Relaxed structures: P21/m HfSe3(001) on C2/c BiVO4(010)

4 cells of HfSe3(001) on 3 of BiVO4(010), with [010] along [102]; the film is strained by +0.9% and −2.9% in the plane and +1.4% along its normal. The learned potential PET-MAD placed the film on the substrate, for up to three pairs of terminations. DFT then relaxed up to 6 Å on each side of the interface, with the rest of the substrate held and the rest of the film rigid, and the same atoms of each slab alone.

The interface (24 Bi, 24 Hf, 96 O, 72 Se and 24 V atoms), relaxed in r2SCAN+rVV10:
240
Lattice="5.112 5.1177 0 -10.2192 5.1177 0 0 0 64" pbc="T T F"
O -4.593 3.979 7.029
O 0.517 3.979 7.029
O -8.202 6.263 7.024
O -3.092 6.263 7.024
O 2.019 6.263 7.024
O -4.592 9.097 7.029
Bi -1.269 2.562 8
V -8.943 5.119 7.966
V -3.833 5.119 7.966
V 1.277 5.119 7.966
Bi -6.378 7.68 8
Bi -1.268 7.68 8
O -0.035 0.831 8.872
O -7.614 4.291 8.852
O -2.504 4.291 8.852
O 2.606 4.291 8.852
O -5.144 5.949 8.872
O -0.033 5.949 8.872
O -2.525 1.801 9.812
O -5.131 3.322 9.805
O -0.02 3.321 9.805
O -7.634 6.919 9.812
O -2.524 6.919 9.812
O -5.129 8.439 9.805
V -3.831 2.558 10.707
V 1.279 2.558 10.707
Bi -6.384 5.117 10.709
Bi -1.274 5.117 10.709
Bi 3.837 5.117 10.709
V -3.83 7.675 10.707
O -3.151 3.794 11.647
O 1.96 3.794 11.647
O -3.149 8.912 11.647
O 0.594 1.327 11.653
O -4.515 6.445 11.653
O 0.595 6.445 11.653
O -1.99 1.288 12.755
O -5.674 3.829 12.755
O -0.564 3.829 12.755
O -7.099 6.406 12.755
O -1.988 6.406 12.755
O -5.672 8.947 12.755
V -1.277 2.559 13.677
Bi -8.942 5.118 13.672
Bi -3.831 5.118 13.672
Bi 1.279 5.118 13.672
V -6.386 7.677 13.677
V -1.275 7.677 13.677
O 0 1.835 14.593
O -2.554 3.282 14.593
O 2.557 3.282 14.593
O -5.109 6.953 14.593
O 0.002 6.953 14.593
O -2.552 8.4 14.593
O -5.109 4.394 15.631
O 0.001 4.394 15.631
O -7.663 5.841 15.631
O -2.553 5.841 15.631
O 2.557 5.841 15.631
O -5.108 9.512 15.631
V -6.386 5.118 16.547
V -1.276 5.118 16.547
V 3.834 5.118 16.547
Bi -3.832 2.559 16.552
Bi 1.278 2.559 16.552
Bi -3.83 7.677 16.552
O -0.564 1.271 17.469
O -7.1 3.847 17.469
O -1.989 3.847 17.469
O 3.121 3.847 17.469
O -5.673 6.388 17.469
O -0.563 6.388 17.469
O -4.544 3.847 18.537
O 0.566 3.847 18.537
O -8.228 6.388 18.537
O -3.118 6.388 18.537
O 1.992 6.388 18.537
O -4.543 8.965 18.537
Bi -1.277 2.559 19.454
V -8.942 5.118 19.459
V -3.831 5.118 19.459
V 1.279 5.118 19.459
Bi -6.386 7.677 19.454
Bi -1.275 7.677 19.454
O 0.001 0.724 20.375
O -7.665 4.394 20.375
O -2.554 4.394 20.375
O 2.556 4.394 20.375
O -5.108 5.841 20.375
O 0.002 5.841 20.375
O -2.555 1.835 21.413
O -5.109 3.282 21.413
O 0.001 3.282 21.413
O -7.664 6.953 21.413
O -2.553 6.953 21.413
O -5.107 8.4 21.413
V -3.832 2.559 22.33
V 1.278 2.559 22.33
Bi -6.386 5.118 22.335
Bi -1.276 5.118 22.335
Bi 3.834 5.118 22.335
V -3.83 7.676 22.33
O 0.565 1.288 23.251
O -3.119 3.83 23.251
O 1.992 3.83 23.251
O -4.543 6.406 23.251
O 0.567 6.406 23.251
O -3.117 8.947 23.251
O -5.698 3.794 24.346
O -1.954 1.331 24.37
O -0.587 3.796 24.353
O -7.07 6.444 24.371
O -1.958 6.447 24.363
O -5.702 8.913 24.353
V -1.277 2.572 25.309
Bi -8.948 5.119 25.298
Bi -3.833 5.117 25.288
Bi 1.281 5.116 25.298
V -6.392 7.688 25.306
V -1.278 7.688 25.301
O 0.021 1.795 26.217
O -2.582 3.323 26.194
O 2.527 3.319 26.198
O -5.091 6.912 26.21
O 0.02 6.912 26.207
O -2.576 8.444 26.192
O -5.088 4.282 27.107
O 0.017 4.276 27.108
O -5.099 9.396 27.122
O -7.749 5.942 27.176
O -2.635 5.946 27.159
O 2.482 5.946 27.176
Bi -3.887 2.541 28.025
Bi 1.223 2.534 28.037
V -6.377 5.134 28.011
V -1.278 5.124 28.004
V 3.836 5.131 28.033
Bi -3.884 7.654 28.022
O -5.579 6.297 28.927
O -0.486 6.279 28.928
O -0.469 1.168 28.951
O -7.057 4.007 28.994
O -1.981 3.995 28.977
O 3.129 4.012 29.009
Se -4.049 2.929 31.625
Se 0.163 3.846 31.615
Se -7.85 6.738 31.601
Se -3.66 7.667 31.625
Se -2.377 1.254 31.666
Se -5.324 9.348 31.706
Se -6.178 5.084 31.778
Se -1.514 5.501 31.757
Hf -1.927 3.367 33.307
Hf -8.319 4.66 33.319
Hf 0.624 5.931 33.31
Hf -5.77 7.226 33.316
Se -0.012 1.461 34.259
Se 2.536 4.014 34.259
Se -3.846 5.296 34.266
Se -1.292 7.853 34.267
Se -3.214 2.099 35.3
Se -0.649 4.646 35.305
Se -7.047 5.946 35.311
Se -4.48 8.491 35.307
Hf 1.262 2.736 36.254
Hf -5.126 4.015 36.254
Hf 3.818 5.295 36.254
Hf -2.57 6.574 36.254
Se -0.885 2.25 37.907
Se -2.979 4.511 37.907
Se 1.671 4.809 37.907
Se -9.366 5.79 37.907
Se -4.717 6.089 37.907
Se -0.422 7.07 37.907
Se -6.81 8.349 37.907
Se -2.161 8.648 37.907
Se -3.218 2.189 41.206
Se 1.433 2.492 41.211
Se -4.955 3.771 41.211
Se -0.662 4.748 41.206
Se 3.989 5.051 41.211
Se -7.05 6.028 41.206
Se -2.399 6.33 41.211
Se -4.494 8.587 41.206
Hf -2.811 4.26 42.863
Hf -9.198 5.539 42.863
Hf -0.255 6.818 42.863
Hf -6.642 8.098 42.863
Se -0.894 2.337 43.814
Se 1.663 4.896 43.814
Se -4.725 6.176 43.814
Se -2.169 8.735 43.814
Se -4.085 2.977 44.85
Se -1.529 5.536 44.85
Se -7.917 6.816 44.85
Se -5.361 9.374 44.85
Hf 0.385 3.614 45.802
Hf -6.003 4.894 45.802
Hf 2.941 6.173 45.802
Hf -3.447 7.453 45.802
Se -0.024 1.551 47.456
Se -1.763 3.129 47.456
Se 2.532 4.11 47.456
Se -8.15 4.409 47.456
Se -3.856 5.389 47.456
Se 0.793 5.688 47.456
Se -5.594 6.967 47.456
Se -1.3 7.948 47.456
Se -4.095 3.068 50.754
Se 0.555 3.37 50.76
Se -5.832 4.65 50.76
Se -1.539 5.627 50.754
Se 3.111 5.929 50.76
Se -7.927 6.907 50.754
Se -3.276 7.209 50.76
Se -5.371 9.465 50.754
Hf 0.144 1.3 52.411
Hf 2.7 3.859 52.411
Hf -3.688 5.138 52.411
Hf -1.132 7.697 52.411
Se -1.769 3.217 53.367
Se -8.157 4.496 53.367
Se 0.787 5.776 53.367
Se -5.601 7.055 53.367
Se 1.423 2.578 54.397
Se -4.964 3.857 54.397
Se 3.979 5.137 54.397
Se -2.408 6.416 54.397
Hf -3.053 1.941 55.361
Hf -0.497 4.499 55.361
Hf -6.884 5.779 55.361
Hf -4.328 8.338 55.361
Se -0.931 2.392 56.998
Se -7.318 3.671 56.998
Se -2.609 4.053 57.002
Se 1.625 4.951 56.998
Se -8.997 5.332 57.002
Se -4.762 6.23 56.998
Se -0.053 6.612 57.002
Se -6.441 7.891 57.002

The strained slab of P21/m HfSe3(001) alone (24 Hf and 72 Se atoms), relaxed in r2SCAN+rVV10:
96
Lattice="5.112 5.1177 0 -10.2192 5.1177 0 0 0 38.4" pbc="T T F"
Se -2.364 1.274 6.535
Se -4.031 2.942 6.534
Se 0.193 3.833 6.535
Se -6.195 5.112 6.535
Se -1.475 5.501 6.535
Se -7.863 6.78 6.535
Se -3.639 7.671 6.535
Se -5.307 9.339 6.535
Hf -1.919 3.387 8.18
Hf -8.307 4.667 8.18
Hf 0.637 5.946 8.18
Hf -5.751 7.226 8.18
Se -0.003 1.468 9.132
Se 2.553 4.027 9.132
Se -3.835 5.306 9.132
Se -1.279 7.865 9.132
Se -3.197 2.107 10.172
Se -0.641 4.666 10.172
Se -7.029 5.946 10.172
Se -4.473 8.505 10.172
Hf 1.275 2.746 11.121
Hf -5.113 4.025 11.121
Hf 3.831 5.304 11.121
Hf -2.557 6.584 11.121
Se -0.873 2.26 12.775
Se -2.966 4.521 12.775
Se 1.683 4.819 12.775
Se -9.353 5.8 12.775
Se -4.704 6.099 12.775
Se -0.41 7.08 12.775
Se -6.797 8.359 12.775
Se -2.148 8.658 12.775
Se -3.205 2.199 16.073
Se 1.445 2.502 16.079
Se -4.942 3.781 16.079
Se -0.649 4.758 16.073
Se 4.001 5.061 16.079
Se -7.037 6.038 16.073
Se -2.386 6.34 16.079
Se -4.481 8.597 16.073
Hf -2.798 4.269 17.731
Hf -9.185 5.549 17.731
Hf -0.242 6.828 17.731
Hf -6.629 8.108 17.731
Se -0.881 2.348 18.682
Se 1.675 4.906 18.682
Se -4.712 6.186 18.682
Se -2.156 8.745 18.682
Se -4.072 2.987 19.718
Se -1.516 5.546 19.718
Se -7.904 6.826 19.718
Se -5.348 9.384 19.718
Hf 0.397 3.624 20.67
Hf -5.99 4.904 20.67
Hf 2.953 6.183 20.67
Hf -3.434 7.463 20.67
Se -0.011 1.561 22.324
Se -1.75 3.139 22.324
Se 2.545 4.12 22.324
Se -8.137 4.418 22.324
Se -3.843 5.399 22.324
Se 0.806 5.698 22.324
Se -5.581 6.977 22.324
Se -1.287 7.958 22.324
Se -4.082 3.078 25.622
Se 0.568 3.38 25.628
Se -5.819 4.66 25.628
Se -1.526 5.637 25.622
Se 3.124 5.939 25.628
Se -7.914 6.917 25.622
Se -3.263 7.219 25.628
Se -5.358 9.475 25.622
Hf 0.156 1.31 27.279
Hf 2.712 3.869 27.279
Hf -3.675 5.148 27.279
Hf -1.119 7.707 27.279
Se -1.757 3.227 28.235
Se -8.144 4.506 28.235
Se 0.799 5.786 28.235
Se -5.588 7.065 28.235
Se 1.436 2.588 29.265
Se -4.951 3.867 29.265
Se 3.992 5.147 29.265
Se -2.395 6.426 29.265
Hf -3.04 1.951 30.229
Hf -0.484 4.509 30.229
Hf -6.871 5.789 30.229
Hf -4.315 8.348 30.229
Se -0.918 2.402 31.866
Se -7.305 3.681 31.866
Se -2.596 4.063 31.87
Se 1.638 4.961 31.866
Se -8.984 5.343 31.87
Se -4.749 6.24 31.866
Se -0.04 6.622 31.87
Se -6.428 7.901 31.87

The interface (24 Bi, 24 Hf, 96 O, 72 Se and 24 V atoms), relaxed in r2SCAN+rVV10:
240
Lattice="5.112 5.1177 0 -10.2192 5.1177 0 0 0 64" pbc="T T F"
O -2.704 1.825 7.072
O -4.987 3.328 7.101
O 0.123 3.328 7.101
O -7.813 6.943 7.072
O -2.702 6.943 7.072
O -4.986 8.445 7.101
V -3.836 2.559 8.028
V 1.275 2.559 8.028
V -3.834 7.677 8.028
Bi -6.378 5.098 8.059
Bi -1.267 5.098 8.059
Bi 3.843 5.098 8.059
O 0.452 1.229 8.914
O -3 3.873 8.925
O 2.111 3.873 8.925
O -4.657 6.346 8.914
O 0.453 6.346 8.914
O -2.998 8.99 8.925
O -2.035 1.259 9.87
O -5.629 3.86 9.871
O -0.518 3.86 9.871
O -7.144 6.377 9.87
O -2.034 6.377 9.87
O -5.627 8.977 9.871
V -1.28 2.558 10.77
Bi -8.939 5.119 10.774
Bi -3.829 5.119 10.774
Bi 1.282 5.119 10.774
V -6.389 7.675 10.77
V -1.278 7.675 10.77
O -0.042 1.871 11.71
O -2.513 3.245 11.715
O 2.597 3.245 11.715
O -5.151 6.989 11.71
O -0.04 6.989 11.71
O -2.512 8.363 11.715
O -5.109 4.394 12.802
O 0.001 4.394 12.802
O -7.663 5.841 12.802
O -2.553 5.841 12.802
O 2.557 5.841 12.802
O -5.108 9.512 12.802
Bi -3.832 2.559 13.723
Bi 1.278 2.559 13.723
V -6.386 5.118 13.718
V -1.276 5.118 13.718
V 3.834 5.118 13.718
Bi -3.83 7.677 13.723
O -0.564 1.271 14.639
O -7.1 3.847 14.639
O -1.989 3.847 14.639
O 3.121 3.847 14.639
O -5.673 6.388 14.639
O -0.563 6.388 14.639
O -4.544 3.847 15.707
O 0.566 3.847 15.707
O -8.228 6.388 15.707
O -3.118 6.388 15.707
O 1.992 6.388 15.707
O -4.543 8.965 15.707
Bi -1.277 2.559 16.624
V -8.942 5.118 16.629
V -3.831 5.118 16.629
V 1.279 5.118 16.629
Bi -6.386 7.677 16.624
Bi -1.275 7.677 16.624
O 0.001 0.724 17.545
O -7.665 4.394 17.545
O -2.554 4.394 17.545
O 2.556 4.394 17.545
O -5.108 5.841 17.545
O 0.002 5.841 17.545
O -2.555 1.835 18.584
O -5.109 3.282 18.584
O 0.001 3.282 18.584
O -7.664 6.953 18.584
O -2.553 6.953 18.584
O -5.107 8.4 18.584
V -3.832 2.559 19.5
V 1.278 2.559 19.5
Bi -6.386 5.118 19.505
Bi -1.276 5.118 19.505
Bi 3.834 5.118 19.505
V -3.83 7.676 19.5
O 0.565 1.288 20.422
O -3.119 3.83 20.422
O 1.992 3.83 20.422
O -4.543 6.406 20.422
O 0.567 6.406 20.422
O -3.117 8.947 20.422
O -1.99 1.288 21.489
O -5.674 3.829 21.489
O -0.564 3.829 21.489
O -7.099 6.406 21.489
O -1.988 6.406 21.489
O -5.672 8.947 21.489
V -1.277 2.559 22.411
Bi -8.942 5.118 22.406
Bi -3.831 5.118 22.406
Bi 1.279 5.118 22.406
V -6.386 7.677 22.411
V -1.275 7.677 22.411
O 0 1.835 23.327
O -2.554 3.282 23.327
O 2.557 3.282 23.327
O -5.109 6.953 23.327
O 0.002 6.953 23.327
O -2.552 8.4 23.327
O -5.15 4.423 24.409
O -0.041 4.435 24.412
O -7.62 5.802 24.426
O -2.513 5.809 24.425
O 2.609 5.796 24.429
O -5.154 9.548 24.411
Bi 1.272 2.571 25.347
Bi -3.836 2.563 25.358
V -6.376 5.121 25.361
V -1.272 5.126 25.364
V 3.846 5.122 25.375
Bi -3.843 7.687 25.358
O -5.631 6.42 26.249
O -0.521 1.321 26.25
O -7.154 3.829 26.278
O -2.051 3.834 26.264
O 3.062 3.821 26.274
O -0.535 6.433 26.263
O -4.673 3.812 27.169
O 0.424 3.833 27.167
O -8.121 6.496 27.237
O -3.029 6.498 27.248
O 2.113 6.46 27.229
O -4.695 8.976 27.155
Bi -1.294 2.608 28.095
V -8.964 5.144 28.071
V -3.835 5.114 28.077
V 1.284 5.112 28.076
Bi -6.429 7.745 28.096
Bi -1.312 7.738 28.077
O 0.117 0.748 29.028
O -7.834 4.33 28.995
O -2.672 4.326 28.991
O 2.424 4.285 29
O -4.978 5.786 29.048
O 0.165 5.832 29.039
Se -4.114 2.793 31.626
Se 0.08 3.683 31.57
Se 2.679 6.253 31.6
Se -7.9 6.618 31.562
Se -3.718 7.517 31.633
Se -5.398 9.177 31.625
Se -6.267 4.925 31.726
Se -1.556 5.376 31.705
Hf -1.999 3.237 33.274
Hf -8.403 4.524 33.277
Hf 0.575 5.784 33.269
Hf -5.829 7.069 33.281
Se -0.082 1.319 34.217
Se 2.473 3.871 34.217
Se -3.913 5.154 34.23
Se -1.358 7.711 34.229
Se -3.276 1.955 35.263
Se -0.712 4.511 35.264
Se -7.116 5.797 35.27
Se -4.551 8.352 35.269
Hf 1.195 2.594 36.214
Hf -5.192 3.873 36.214
Hf 3.751 5.153 36.214
Hf -2.636 6.432 36.214
Se -0.952 2.108 37.868
Se -3.045 4.369 37.867
Se 1.604 4.667 37.868
Se -9.433 5.648 37.867
Se -4.783 5.947 37.868
Se -0.489 6.928 37.867
Se -6.877 8.207 37.867
Se -2.227 8.506 37.868
Se -3.284 2.047 41.166
Se 1.366 2.35 41.172
Se -5.021 3.629 41.172
Se -0.728 4.606 41.166
Se 3.922 4.909 41.172
Se -7.116 5.886 41.166
Se -2.465 6.188 41.172
Se -4.56 8.445 41.166
Hf -2.877 4.118 42.823
Hf -9.265 5.397 42.823
Hf -0.321 6.676 42.823
Hf -6.709 7.956 42.823
Se -0.96 2.196 43.774
Se 1.596 4.754 43.774
Se -4.791 6.034 43.774
Se -2.235 8.593 43.774
Se -4.151 2.836 44.81
Se -1.595 5.394 44.81
Se -7.983 6.674 44.81
Se -5.427 9.233 44.81
Hf 0.318 3.473 45.763
Hf -6.069 4.752 45.763
Hf 2.874 6.031 45.763
Hf -3.513 7.311 45.763
Se -0.091 1.409 47.416
Se -1.829 2.987 47.416
Se 2.466 3.968 47.416
Se -8.217 4.267 47.416
Se -3.922 5.248 47.416
Se 0.727 5.546 47.416
Se -5.661 6.825 47.416
Se -1.366 7.806 47.416
Se -4.162 2.926 50.715
Se 0.489 3.228 50.72
Se -5.899 4.508 50.72
Se -1.606 5.485 50.715
Se 3.045 5.787 50.72
Se -7.993 6.764 50.715
Se -3.343 7.067 50.72
Se -5.437 9.323 50.715
Hf 0.077 1.158 52.372
Hf 2.633 3.717 52.372
Hf -3.754 4.996 52.372
Hf -1.198 7.555 52.372
Se -1.836 3.075 53.328
Se -8.223 4.354 53.328
Se 0.72 5.634 53.328
Se -5.667 6.913 53.328
Se 1.357 2.436 54.358
Se -5.031 3.715 54.358
Se 3.913 4.995 54.358
Se -2.475 6.274 54.358
Hf -3.119 1.799 55.322
Hf -0.563 4.357 55.322
Hf -6.95 5.637 55.322
Hf -4.395 8.196 55.322
Se -0.997 2.25 56.958
Se -2.676 3.911 56.962
Se 1.559 4.809 56.958
Se -9.063 5.191 56.962
Se -4.829 6.088 56.958
Se -0.12 6.47 56.962
Se -6.507 7.749 56.962
Se -2.272 8.647 56.958
